Relaxed point defects in Co (P4132)

Each is one defect in a periodic cell, named by the atoms that it adds and removes. Nearby atoms may have rearranged, and its site needn't be the most stable one. Unless it was free, the lattice is the bulk crystal's, which may come from another functional.

Cu in place of one Co atom (Co79Cu, net moment 145 μB), relaxed in r2SCAN:
80
Lattice="6.0203 -6.0203 -6.0203 6.0203 6.0203 -6.0203 6.0203 6.0203 6.0203" pbc="T T T"
Co 10.81 -0.309 -9.811
Cu 12.797 1.21 -9.326
Co 8.692 -0.331 -8.686
Co 9.778 1.83 -8.718
Co 13.842 3.325 -8.247
Co 10.189 -1.847 -7.873
Co 16.214 4.181 -7.857
Co 7.868 1.176 -7.179
Co 11.749 2.285 -7.213
Co 10.25 0.316 -6.795
Co 9.378 2.68 -6.356
Co 8.302 -1.197 -6.312
Co 8.241 4.808 -6.342
Co 14.282 4.816 -6.325
Co 6.367 -5.667 -5.667
Co 6.369 0.335 -5.68
Co 11.315 4.209 -5.722
Co 7.216 -3.298 -5.338
Co 13.26 2.709 -5.25
Co 7.249 2.698 -5.229
Co 4.863 1.842 -4.855
Co 10.878 1.844 -4.855
Co 4.855 -4.162 -4.846
Co 8.738 0.74 -4.828
Co 8.761 6.745 -4.825
Co 14.736 6.792 -4.81
Co 9.32 -2.283 -4.198
Co 7.19 -1.173 -4.177
Co 9.354 3.805 -4.232
Co 15.366 3.765 -4.209
Co 7.184 4.869 -4.164
Co 13.214 4.86 -4.171
Co 4.816 -0.302 -3.773
Co 10.832 -0.312 -3.78
Co 10.857 5.726 -3.746
Co 5.669 -2.643 -3.35
Co 5.682 3.347 -3.353
Co 11.703 3.351 -3.351
Co 6.769 1.191 -3.311
Co 12.799 1.202 -3.325
Co 12.793 7.237 -3.297
Co 8.694 -0.338 -2.673
Co 3.772 1.802 -2.709
Co 9.787 1.805 -2.711
Co 8.696 5.69 -2.658
Co 9.794 7.836 -2.687
Co 7.847 3.292 -2.29
Co 13.847 9.345 -2.254
Co 13.845 3.313 -2.25
Co 4.17 -1.83 -1.84
Co 6.314 -0.736 -1.808
Co 10.197 4.176 -1.849
Co 6.335 5.197 -1.794
Co 12.357 5.263 -1.805
Co 1.851 1.163 -1.17
Co 7.87 1.166 -1.165
Co 11.726 2.228 -1.224
Co 5.728 2.271 -1.2
Co 11.747 8.286 -1.189
Co 7.883 7.186 -1.138
Co 10.251 6.323 -0.754
Co 4.205 0.303 -0.745
Co 10.219 0.287 -0.714
Co 3.362 2.664 -0.343
Co 9.376 2.668 -0.34
Co 8.297 4.814 -0.297
Co 9.383 8.696 -0.326
Co 6.359 0.345 0.343
Co 5.25 4.224 0.308
Co 11.276 4.218 0.297
Co 6.362 6.359 0.331
Co 11.326 10.218 0.294
Co 7.217 2.71 0.75
Co 4.86 1.85 1.171
Co 8.735 6.766 1.205
Co 9.322 3.76 1.808
Co 7.184 4.856 1.839
Co 5.683 3.357 2.68
Co 8.689 5.681 3.347
Co 6.302 5.306 4.202

Ge in place of one Co atom (Co79Ge, net moment 143.8 μB), relaxed in r2SCAN:
80
Lattice="6.0203 -6.0203 -6.0203 6.0203 6.0203 -6.0203 6.0203 6.0203 6.0203" pbc="T T T"
Co 10.79 -0.333 -9.842
Ge 12.8 1.195 -9.344
Co 8.688 -0.333 -8.683
Co 9.739 1.838 -8.722
Co 13.86 3.341 -8.237
Co 10.186 -1.84 -7.87
Co 16.216 4.18 -7.859
Co 7.867 1.173 -7.171
Co 11.734 2.3 -7.197
Co 10.244 0.317 -6.783
Co 9.376 2.677 -6.357
Co 8.245 4.803 -6.354
Co 8.298 -1.192 -6.312
Co 14.276 4.817 -6.326
Co 6.364 0.335 -5.674
Co 11.318 4.21 -5.721
Co 7.229 -3.275 -5.346
Co 7.25 2.699 -5.222
Co 13.262 2.714 -5.247
Co 4.861 1.835 -4.853
Co 10.877 1.848 -4.851
Co 8.784 6.709 -4.852
Co 8.736 0.745 -4.821
Co 14.729 6.795 -4.81
Co 9.329 -2.268 -4.197
Co 7.193 -1.166 -4.177
Co 9.362 3.809 -4.232
Co 15.357 3.751 -4.204
Co 7.184 4.844 -4.177
Co 13.218 4.862 -4.169
Co 4.824 -0.32 -3.76
Co 10.834 -0.306 -3.775
Co 10.865 5.726 -3.741
Co 5.669 -2.649 -3.351
Co 5.673 3.343 -3.353
Co 6.762 1.189 -3.305
Co 12.807 1.21 -3.326
Co 11.703 3.356 -3.348
Co 12.796 7.242 -3.294
Co 8.695 -0.333 -2.669
Co 3.769 1.802 -2.712
Co 9.788 1.81 -2.705
Co 8.703 5.677 -2.656
Co 9.833 7.833 -2.679
Co 7.848 3.288 -2.294
Co 13.839 9.347 -2.256
Co 13.84 3.312 -2.238
Co 4.166 -1.832 -1.84
Co 6.31 -0.733 -1.802
Co 10.197 4.177 -1.847
Co 6.323 5.188 -1.772
Co 12.357 5.266 -1.801
Co 1.86 1.163 -1.173
Co 7.869 1.168 -1.161
Co 11.728 2.226 -1.226
Co 5.734 2.283 -1.202
Co 11.751 8.278 -1.189
Co 7.882 7.185 -1.143
Co 4.216 0.311 -0.766
Co 10.248 6.329 -0.76
Co 10.21 0.285 -0.71
Co 3.365 2.665 -0.334
Co 9.375 2.669 -0.338
Co 8.29 4.811 -0.295
Co 9.385 8.697 -0.327
Co 0.348 0.34 0.328
Co 6.354 0.347 0.345
Co 5.255 4.225 0.312
Co 11.28 4.22 0.298
Co 6.359 6.359 0.339
Co 11.327 10.205 0.285
Co 7.216 2.713 0.754
Co 4.864 1.853 1.171
Co 10.869 1.859 1.162
Co 8.727 6.777 1.186
Co 9.322 3.753 1.814
Co 7.188 4.862 1.841
Co 5.684 3.365 2.678
Co 8.691 5.683 3.339
Co 6.301 5.318 4.202

Pt in place of one Co atom (Co79Pt, net moment 145.1 μB), relaxed in r2SCAN:
80
Lattice="6.0203 -6.0203 -6.0203 6.0203 6.0203 -6.0203 6.0203 6.0203 6.0203" pbc="T T T"
Co 10.79 -0.325 -9.835
Pt 12.803 1.214 -9.327
Co 8.698 -0.334 -8.691
Co 9.805 1.811 -8.718
Co 13.843 3.367 -8.2
Co 10.192 -1.846 -7.87
Co 16.218 4.179 -7.86
Co 7.872 1.174 -7.188
Co 11.748 2.332 -7.175
Co 10.25 0.318 -6.781
Co 9.373 2.677 -6.357
Co 8.319 -1.184 -6.313
Co 8.25 4.8 -6.346
Co 14.324 4.842 -6.294
Co 6.373 0.331 -5.681
Co 11.275 4.239 -5.696
Co 7.209 -3.267 -5.39
Co 13.245 2.723 -5.267
Co 7.235 2.681 -5.249
Co 4.867 1.839 -4.861
Co 10.878 1.849 -4.85
Co 8.739 0.747 -4.82
Co 8.786 6.711 -4.845
Co 14.726 6.816 -4.806
Co 9.32 -2.267 -4.197
Co 7.195 -1.169 -4.179
Co 15.351 3.736 -4.197
Co 9.349 3.792 -4.226
Co 7.192 4.83 -4.181
Co 13.218 4.861 -4.17
Co 4.816 -0.289 -3.763
Co 10.828 -0.306 -3.774
Co 10.867 5.73 -3.722
Co 5.65 -2.598 -3.363
Co 5.678 3.338 -3.357
Co 11.711 3.353 -3.353
Co 6.763 1.188 -3.307
Co 12.802 1.206 -3.327
Co 12.794 7.229 -3.305
Co 8.693 -0.332 -2.668
Co 3.772 1.806 -2.706
Co 9.788 1.807 -2.709
Co 9.761 7.837 -2.709
Co 8.718 5.659 -2.647
Co 7.851 3.283 -2.292
Co 13.853 9.333 -2.27
Co 13.842 3.32 -2.235
Co 4.167 -1.829 -1.835
Co 6.329 -0.752 -1.794
Co 10.216 4.163 -1.845
Co 6.342 5.148 -1.766
Co 12.365 5.262 -1.799
Co 1.856 1.158 -1.179
Co 7.861 1.164 -1.163
Co 11.723 2.224 -1.232
Co 5.731 2.285 -1.192
Co 11.741 8.271 -1.201
Co 7.903 7.173 -1.092
Co 4.222 0.315 -0.775
Co 10.256 6.324 -0.752
Co 10.223 0.294 -0.728
Co 9.358 2.671 -0.352
Co 3.36 2.666 -0.341
Co 8.314 4.817 -0.29
Co 9.386 8.701 -0.324
Co 0.34 0.336 0.314
Co 6.355 0.345 0.344
Co 5.234 4.223 0.319
Co 11.258 4.224 0.3
Co 6.357 6.358 0.335
Co 11.314 10.217 0.288
Co 7.209 2.716 0.75
Co 10.855 1.866 1.147
Co 4.855 1.846 1.169
Co 8.736 6.775 1.219
Co 9.318 3.764 1.808
Co 7.178 4.856 1.835
Co 5.678 3.348 2.678
Co 8.685 5.675 3.344
Co 6.314 5.287 4.185

Ni in place of one Co atom (Co79Ni, net moment 145.7 μB), relaxed in r2SCAN:
80
Lattice="6.0203 -6.0203 -6.0203 6.0203 6.0203 -6.0203 6.0203 6.0203 6.0203" pbc="T T T"
Co 12.384 0.352 -11.686
Co 10.835 -0.291 -9.768
Ni 12.797 1.197 -9.34
Co 8.691 -0.336 -8.689
Co 9.766 1.826 -8.725
Co 13.849 3.309 -8.276
Co 16.219 4.18 -7.859
Co 7.864 1.17 -7.182
Co 11.74 2.255 -7.231
Co 10.238 0.309 -6.785
Co 9.373 2.678 -6.356
Co 8.286 -1.203 -6.318
Co 8.269 4.823 -6.326
Co 14.296 4.815 -6.327
Co 6.363 0.336 -5.681
Co 11.301 4.207 -5.724
Co 7.214 -3.319 -5.289
Co 7.232 2.706 -5.257
Co 13.244 2.705 -5.268
Co 4.861 1.847 -4.852
Co 10.876 1.842 -4.857
Co 4.851 -4.174 -4.839
Co 8.73 0.748 -4.824
Co 8.737 6.784 -4.809
Co 14.749 6.769 -4.821
Co 9.332 -2.272 -4.205
Co 7.19 -1.171 -4.176
Co 9.339 3.777 -4.217
Co 15.36 3.765 -4.21
Co 7.188 4.87 -4.164
Co 13.21 4.854 -4.176
Co 4.819 -0.297 -3.765
Co 10.838 -0.308 -3.772
Co 10.845 5.715 -3.768
Co 11.703 3.349 -3.35
Co 5.681 -2.665 -3.347
Co 6.775 1.199 -3.313
Co 12.792 1.2 -3.316
Co 5.687 3.349 -3.348
Co 12.794 7.23 -3.305
Co 2.672 -0.336 -2.669
Co 8.696 -0.339 -2.675
Co 3.77 1.809 -2.703
Co 9.787 1.807 -2.71
Co 8.7 5.696 -2.669
Co 9.806 7.83 -2.692
Co 7.839 3.31 -2.265
Co 13.849 3.316 -2.257
Co 13.85 9.344 -2.25
Co 4.178 -1.836 -1.842
Co 6.329 -0.751 -1.813
Co 4.178 4.174 -1.845
Co 10.197 4.179 -1.846
Co 6.338 5.246 -1.813
Co 12.346 5.268 -1.81
Co 1.845 1.168 -1.167
Co 7.87 1.167 -1.167
Co 5.725 2.263 -1.197
Co 11.735 2.253 -1.205
Co 7.871 7.189 -1.16
Co 11.743 8.288 -1.192
Co 4.211 0.303 -0.745
Co 10.234 0.302 -0.743
Co 10.237 6.321 -0.741
Co 3.353 2.671 -0.341
Co 9.376 2.672 -0.337
Co 8.284 4.818 -0.303
Co 9.375 8.693 -0.332
Co 6.363 0.339 0.337
Co 5.266 4.218 0.302
Co 11.288 4.213 0.302
Co 6.363 6.361 0.334
Co 11.298 10.235 0.308
Co 7.228 2.705 0.755
Co 4.861 1.848 1.167
Co 8.732 6.775 1.211
Co 9.336 3.773 1.807
Co 7.189 4.856 1.841
Co 5.687 3.355 2.675
Co 6.319 5.28 4.21

Hf in place of one Co atom (Co79Hf, net moment 142.7 μB), relaxed in r2SCAN:
80
Lattice="6.0203 -6.0203 -6.0203 6.0203 6.0203 -6.0203 6.0203 6.0203 6.0203" pbc="T T T"
Co 10.736 -0.371 -9.952
Hf 12.796 1.258 -9.278
Co 8.706 -0.339 -8.694
Co 9.842 1.819 -8.733
Co 13.832 3.423 -8.035
Co 7.895 1.164 -7.185
Co 11.756 2.494 -7.115
Co 10.359 0.366 -6.912
Co 9.372 2.671 -6.364
Co 8.186 4.764 -6.366
Co 8.467 -1.126 -6.288
Co 14.398 4.891 -6.223
Co 6.411 0.308 -5.666
Co 12.38 0.345 -5.714
Co 12.372 6.382 -5.652
Co 11.204 4.309 -5.646
Co 7.149 -3.183 -5.514
Co 13.26 2.77 -5.286
Co 7.266 2.649 -5.207
Co 4.899 1.813 -4.875
Co 10.888 1.852 -4.86
Co 8.833 6.611 -4.884
Co 8.759 0.756 -4.819
Co 14.693 6.927 -4.764
Co 9.212 -2.398 -4.15
Co 7.191 -1.2 -4.17
Co 15.331 3.66 -4.176
Co 9.361 3.805 -4.23
Co 7.175 4.815 -4.182
Co 13.222 4.885 -4.154
Co 10.815 -0.302 -3.754
Co 4.805 -0.276 -3.734
Co 10.9 5.776 -3.612
Co 5.601 -2.55 -3.385
Co 12.813 1.222 -3.36
Co 5.663 3.334 -3.383
Co 11.719 3.362 -3.373
Co 6.755 1.155 -3.294
Co 12.799 7.243 -3.296
Co 8.683 -0.345 -2.664
Co 3.773 1.79 -2.721
Co 9.785 1.792 -2.726
Co 9.727 7.824 -2.695
Co 8.709 5.606 -2.623
Co 7.858 3.238 -2.349
Co 13.834 9.327 -2.283
Co 13.845 3.315 -2.215
Co 10.23 4.128 -1.865
Co 4.186 4.176 -1.861
Co 4.123 -1.823 -1.83
Co 10.199 10.19 -1.846
Co 6.31 -0.766 -1.749
Co 6.403 5.021 -1.676
Co 12.414 5.205 -1.739
Co 11.714 2.166 -1.279
Co 1.87 1.133 -1.184
Co 7.854 1.143 -1.155
Co 5.726 2.3 -1.201
Co 11.759 8.25 -1.213
Co 7.95 7.152 -1.044
Co 4.239 0.334 -0.847
Co 10.312 6.331 -0.837
Co 10.214 0.288 -0.718
Co 9.343 2.652 -0.389
Co 3.347 2.654 -0.341
Co 9.428 8.706 -0.317
Co 8.423 4.844 -0.242
Co 11.388 10.19 0.246
Co 0.357 0.335 0.298
Co 11.152 4.271 0.325
Co 5.081 4.251 0.382
Co 7.157 2.782 0.683
Co 10.864 1.892 1.089
Co 4.848 1.843 1.166
Co 8.742 6.81 1.233
Co 9.259 3.675 1.816
Co 7.142 4.87 1.813
Co 5.658 3.351 2.668
Co 8.654 5.661 3.317
Co 6.288 5.326 4.154
